Relaxed structures from a DFT study of Cu at the coincidence interface of Ru(0001) with Ti(0001)

They can include metastable forms and reference structures, such as a clean host or a free molecule. Learned potentials proposed many of the starting structures, and made any amorphous part.

A slab (CuRu96Ti52, net moment 12.6 μB), relaxed in r2SCAN with the first 29 atoms held:
149
Lattice="10.8168 0 0 -5.4084 9.3676 0 0 0 32.56" pbc="T T F"
Ti 4.628 0.299 13.322
Ti 7.493 0.902 13.322
Ti -0.381 1.521 13.312
Ti 2.62 2.539 13.312
Ti 5.489 3.175 13.334
Ti 8.312 3.745 13.309
Ti 0.238 4.629 13.312
Ti 3.227 5.357 13.309
Ti 6.235 6.019 13.253
Ti -1.747 6.795 13.334
Ti 1.174 7.487 13.322
Ti 4.145 8.086 13.334
Ti -3.652 8.955 13.309
Ru 4.827 2.066 15.428
Ru 7.557 2.175 15.438
Ru 6.242 4.485 15.444
Ru -3.258 6.792 15.444
Ru -0.456 6.776 15.428
Ru 2.244 6.795 15.438
Ru 4.903 6.78 15.444
Ru -1.915 9.086 15.438
Ru 3.516 9.214 15.428
Ru 2.104 2.04 15.521
Ru -0.555 2.217 15.521
Ru 0.929 4.432 15.521
Ru 3.573 4.399 15.46
Ru -1.849 4.524 15.46
Ru -4.655 9.133 15.46
Ru 0.826 9.141 15.472
Cu 5.393 3.095 4.679
Ti 4.587 6.46 6.447
Ti -0.002 0.021 6.5
Ti 2.941 0.777 6.46
Ti 8.701 2.169 6.461
Ti 0.832 2.898 6.515
Ti 3.753 3.609 6.545
Ti 6.644 4.321 6.532
Ti -1.245 5.039 6.508
Ti 1.655 5.787 6.525
Ti -3.333 7.22 6.503
Ti -0.433 7.952 6.525
Ti 2.487 8.654 6.518
Ti 5.823 1.461 6.563
Ti 4.176 8.148 8.64
Ti -3.719 8.928 8.641
Ti 4.54 0.251 8.695
Ti 7.519 0.974 8.691
Ti -0.442 1.703 8.661
Ti 2.474 2.403 8.693
Ti 5.404 3.141 8.725
Ti 8.332 3.832 8.671
Ti 0.425 4.571 8.687
Ti 3.331 5.329 8.672
Ti 6.224 6.036 8.666
Ti -1.674 6.708 8.664
Ti 1.231 7.477 8.686
Ti 2.897 0.756 11.044
Ti 8.75 2.174 11.043
Ti 3.777 3.636 11.024
Ti 6.689 4.331 11.014
Ti -1.292 5.093 11.027
Ti 1.645 5.764 11.048
Ti 4.548 6.479 11.011
Ti -3.333 7.261 11.01
Ti 5.392 9.328 11.014
Ti 5.834 1.454 11.054
Ti 0.819 2.891 11.069
Ti -0.439 7.938 11.057
Ti 2.505 8.641 11.054
Ru 2.172 0.527 17.63
Ru 4.87 0.539 17.597
Ru 7.577 0.572 17.596
Ru 10.275 0.572 17.625
Ru 0.825 2.896 17.649
Ru 3.521 2.876 17.625
Ru 6.209 2.894 17.598
Ru 8.915 2.914 17.63
Ru -0.505 5.242 17.624
Ru 2.203 5.249 17.63
Ru 4.882 5.237 17.608
Ru 7.587 5.241 17.608
Ru -1.865 7.561 17.598
Ru 0.843 7.58 17.596
Ru 3.538 7.603 17.598
Ru 6.231 7.582 17.608
Ru -0.539 2.12 19.728
Ru 2.179 2.103 19.728
Ru 4.882 2.107 19.71
Ru 7.574 2.121 19.714
Ru -1.88 4.468 19.72
Ru 0.834 4.465 19.728
Ru 3.538 4.452 19.719
Ru 6.234 4.457 19.716
Ru -3.231 6.8 19.716
Ru -0.52 6.804 19.71
Ru 2.187 6.807 19.714
Ru 4.88 6.8 19.715
Ru -4.593 9.136 19.72
Ru -1.878 9.129 19.714
Ru 0.825 9.141 19.712
Ru 3.521 9.145 19.71
Ru 2.175 0.552 21.87
Ru 4.878 0.553 21.863
Ru 7.582 0.558 21.863
Ru 10.287 0.556 21.87
Ru 0.823 2.897 21.864
Ru 3.527 2.897 21.87
Ru 6.229 2.899 21.87
Ru 8.934 2.899 21.87
Ru -0.527 5.239 21.87
Ru 2.178 5.24 21.87
Ru 4.88 5.24 21.87
Ru 7.583 5.239 21.87
Ru -1.881 7.578 21.87
Ru 0.826 7.582 21.863
Ru 3.53 7.583 21.87
Ru 6.233 7.58 21.871
Ru -0.53 2.116 24.012
Ru 2.175 2.115 24.012
Ru 4.88 2.114 24.008
Ru 7.582 2.116 24.01
Ru -1.88 4.459 24.013
Ru 0.824 4.458 24.012
Ru 3.528 4.456 24.013
Ru 6.232 4.458 24.013
Ru -3.233 6.8 24.014
Ru -0.528 6.801 24.008
Ru 2.176 6.8 24.01
Ru 4.879 6.799 24.014
Ru -4.587 9.142 24.013
Ru -1.88 9.141 24.01
Ru 0.823 9.142 24.009
Ru 3.525 9.142 24.008
Ru 2.175 0.555 26.055
Ru 4.882 0.555 26.055
Ru 7.583 0.554 26.055
Ru 10.287 0.555 26.056
Ru 0.824 2.897 26.054
Ru 3.528 2.896 26.056
Ru 6.234 2.896 26.056
Ru 8.937 2.898 26.056
Ru -0.527 5.24 26.056
Ru 2.176 5.238 26.056
Ru 4.881 5.238 26.056
Ru 7.585 5.24 26.056
Ru -1.88 7.583 26.056
Ru 0.823 7.583 26.055
Ru 3.526 7.58 26.056
Ru 6.23 7.581 26.056
